Relaxed structures: Fd-3m Si(100) on P4/nmm AcOBr(001)

5 cells of Si(100) on 4 of AcOBr(001), with [031] along [100]; the film is strained by +0.0% and +0.0% in the plane and +0.0% along its normal. The learned potential PET-MAD placed the film on the substrate, for up to three pairs of terminations. DFT then relaxed up to 6 Å on each side of the interface, with the rest of the substrate held and the rest of the film rigid, and the same atoms of each slab alone.

The interface (Ac24Br24H10O24Si85), relaxed in r2SCAN+rVV10:
167
Lattice="8.5895 0 0 0 8.5895 0 0 0 60.48" pbc="T T F"
Br 2.14 0.006 7.453
Br 6.435 0.006 7.453
Br 2.14 4.301 7.453
Br 6.435 4.301 7.453
Ac 0.003 2.153 9.01
Ac 4.297 2.153 9.01
Ac 0.003 6.448 9.01
Ac 4.297 6.448 9.01
O 0.008 0.003 10.237
O 4.303 0.003 10.237
O 2.153 2.152 10.237
O 6.448 2.152 10.237
O 0.008 4.298 10.237
O 4.303 4.298 10.237
O 2.153 6.447 10.237
O 6.448 6.447 10.237
Ac 2.152 0.003 11.481
Ac 6.446 0.003 11.481
Ac 2.152 4.298 11.481
Ac 6.446 4.298 11.481
Br 0 2.147 12.941
Br 4.295 2.147 12.941
Br 0 6.442 12.941
Br 4.295 6.442 12.941
Br 2.147 0 14.962
Br 6.442 0 14.962
Br 2.147 4.295 14.962
Br 6.442 4.295 14.962
Ac 0 2.147 16.453
Ac 4.295 2.147 16.453
Ac 0 6.442 16.453
Ac 4.295 6.442 16.453
O 0 0 17.7
O 4.295 0 17.7
O 2.147 2.147 17.7
O 6.442 2.147 17.7
O 0 4.295 17.7
O 4.295 4.295 17.7
O 2.147 6.442 17.7
O 6.442 6.442 17.7
Ac 2.147 0 18.947
Ac 6.442 0 18.947
Ac 2.147 4.295 18.947
Ac 6.442 4.295 18.947
Br 0 2.147 20.438
Br 4.295 2.147 20.438
Br 0 6.442 20.438
Br 4.295 6.442 20.438
Br 2.147 0 22.459
Br 6.442 0 22.459
Br 2.147 4.295 22.459
Br 6.442 4.295 22.459
Ac 4.304 2.145 23.939
Ac 8.577 6.459 23.938
Ac 8.575 2.136 23.963
Ac 4.319 6.454 23.953
O 4.306 4.288 25.118
O 2.135 6.461 25.135
O 4.31 0.021 25.198
O 8.586 -0.001 25.245
O 2.127 2.142 25.172
O 6.447 2.139 25.247
O 8.578 4.297 25.219
O 6.483 6.454 25.222
Ac 2.16 4.319 26.353
Ac 2.172 8.577 26.438
Ac 6.42 0.003 26.495
Ac 6.428 4.303 26.467
Br 4.298 6.351 27.693
Br 4.101 2.339 27.897
Br 0.092 2.067 28.106
Br 0.272 6.449 28.179
Si 5.814 0.176 29.983
Si 6.364 4.78 29.984
Si 2.171 7.253 29.955
Si 7.854 1.301 30.491
Si 4.312 3.765 30.554
Si 2.579 5.24 31.239
Si 6.08 6.782 31.293
Si 4.49 1.581 31.395
Si 7.625 3.414 31.438
Si 0.84 8.451 31.44
Si 0.912 4.231 32.631
Si 2.635 0.809 32.676
Si 4.331 6.032 32.695
Si 7.739 7.544 32.782
Si 6.049 2.489 32.907
Si 1.762 2.524 34.049
Si 6.928 0.719 34.139
Si 5.163 4.282 34.111
Si 0.074 5.882 34.113
Si 3.45 7.693 34.099
Si 0.037 1.647 35.461
Si 3.473 3.365 35.461
Si 6.909 5.083 35.461
Si 1.755 6.801 35.461
Si 5.191 8.519 35.461
Si 4.332 1.647 36.819
Si 7.768 3.365 36.819
Si 2.614 5.083 36.819
Si 6.05 6.801 36.819
Si 0.896 8.519 36.819
Si 2.614 0.788 38.177
Si 6.05 2.506 38.177
Si 0.896 4.224 38.177
Si 4.332 5.942 38.177
Si 7.768 7.66 38.177
Si 6.909 0.788 39.535
Si 1.755 2.506 39.535
Si 5.191 4.224 39.535
Si 0.037 5.942 39.535
Si 3.473 7.66 39.535
Si 0.037 1.647 40.893
Si 3.473 3.365 40.893
Si 6.909 5.083 40.893
Si 1.755 6.801 40.893
Si 5.191 8.519 40.893
Si 4.332 1.647 42.251
Si 7.768 3.365 42.251
Si 2.614 5.083 42.251
Si 6.05 6.801 42.251
Si 0.896 8.519 42.251
Si 2.614 0.788 43.61
Si 6.05 2.506 43.61
Si 0.896 4.224 43.61
Si 4.332 5.942 43.61
Si 7.768 7.66 43.61
Si 6.909 0.788 44.968
Si 1.755 2.506 44.968
Si 5.191 4.224 44.968
Si 0.037 5.942 44.968
Si 3.473 7.66 44.968
Si 0.037 1.647 46.326
Si 3.473 3.365 46.326
Si 6.909 5.083 46.326
Si 1.755 6.801 46.326
Si 5.191 8.519 46.326
Si 4.332 1.649 47.679
Si 7.768 3.366 47.679
Si 2.614 5.084 47.679
Si 6.05 6.802 47.679
Si 0.896 8.52 47.679
Si 2.628 0.764 49.036
Si 6.064 2.482 49.036
Si 0.91 4.199 49.036
Si 4.346 5.917 49.036
Si 7.782 7.635 49.036
Si 6.925 0.761 50.392
Si 1.771 2.479 50.392
Si 5.207 4.197 50.392
Si 0.053 5.915 50.392
Si 3.489 7.633 50.392
Si 5.061 0.195 51.684
Si 8.496 1.913 51.684
Si 3.343 3.631 51.684
Si 6.778 5.349 51.684
Si 1.625 7.067 51.684
H 4.401 1.506 51.908
H 7.836 3.224 51.908
H 2.683 4.941 51.908
H 6.119 6.659 51.908
H 0.965 8.377 51.908
H 0.162 1.412 53.058
H 3.598 3.13 53.058
H 7.034 4.847 53.058
H 1.88 6.565 53.058
H 5.316 8.283 53.058

The strained slab of Fd-3m Si(100) alone (H10Si85), relaxed in r2SCAN+rVV10:
95
Lattice="8.5895 0 0 0 8.5895 0 0 0 38.4" pbc="T T F"
Si 5.912 0.358 7.729
Si 0.618 1.946 7.736
Si 1.186 6.605 7.667
Si 2.624 2.959 8.282
Si 7.801 5.61 8.342
Si 4.329 1.534 9.023
Si 2.478 5.169 9.034
Si 6.022 6.979 9.01
Si 0.914 8.558 9.011
Si 7.897 3.384 9.066
Si 6.056 2.564 10.335
Si 4.317 5.971 10.326
Si 2.631 0.707 10.448
Si 7.781 7.811 10.433
Si 0.916 4.259 10.562
Si 5.182 4.272 11.732
Si 6.874 0.885 11.794
Si 1.784 2.472 11.806
Si 0.024 6.036 11.808
Si 3.51 7.63 11.808
Si 0.038 1.684 13.149
Si 3.474 3.402 13.149
Si 6.91 5.12 13.149
Si 1.756 6.838 13.149
Si 5.192 8.556 13.149
Si 4.333 1.684 14.507
Si 7.769 3.402 14.507
Si 2.615 5.12 14.507
Si 6.051 6.838 14.507
Si 0.897 8.556 14.507
Si 2.615 0.825 15.865
Si 6.051 2.543 15.865
Si 0.897 4.261 15.865
Si 4.333 5.979 15.865
Si 7.769 7.697 15.865
Si 6.91 0.825 17.223
Si 1.756 2.543 17.223
Si 5.192 4.261 17.223
Si 0.038 5.979 17.223
Si 3.474 7.697 17.223
Si 0.038 1.684 18.581
Si 3.474 3.402 18.581
Si 6.91 5.12 18.581
Si 1.756 6.838 18.581
Si 5.192 8.556 18.581
Si 4.333 1.684 19.939
Si 7.769 3.402 19.939
Si 2.615 5.12 19.939
Si 6.051 6.838 19.939
Si 0.897 8.556 19.939
Si 2.615 0.825 21.297
Si 6.051 2.543 21.297
Si 0.897 4.261 21.297
Si 4.333 5.979 21.297
Si 7.769 7.697 21.297
Si 6.91 0.825 22.655
Si 1.756 2.543 22.655
Si 5.192 4.261 22.655
Si 0.038 5.979 22.655
Si 3.474 7.697 22.655
Si 0.038 1.684 24.014
Si 3.474 3.402 24.014
Si 6.91 5.12 24.014
Si 1.756 6.838 24.014
Si 5.192 8.556 24.014
Si 4.333 1.686 25.367
Si 7.769 3.404 25.367
Si 2.615 5.122 25.367
Si 6.051 6.839 25.367
Si 0.897 8.557 25.367
Si 2.629 0.801 26.724
Si 6.065 2.519 26.724
Si 0.911 4.237 26.724
Si 4.347 5.954 26.724
Si 7.783 7.672 26.724
Si 6.926 0.799 28.08
Si 1.772 2.517 28.08
Si 5.208 4.234 28.08
Si 0.054 5.952 28.08
Si 3.49 7.67 28.08
Si 5.061 0.232 29.372
Si 8.497 1.95 29.372
Si 3.343 3.668 29.372
Si 6.779 5.386 29.372
Si 1.626 7.104 29.372
H 4.402 1.543 29.596
H 7.837 3.261 29.596
H 2.684 4.979 29.596
H 6.119 6.697 29.596
H 0.966 8.415 29.596
H 0.163 1.449 30.745
H 3.599 3.167 30.745
H 7.035 4.885 30.745
H 1.881 6.603 30.745
H 5.317 8.32 30.745
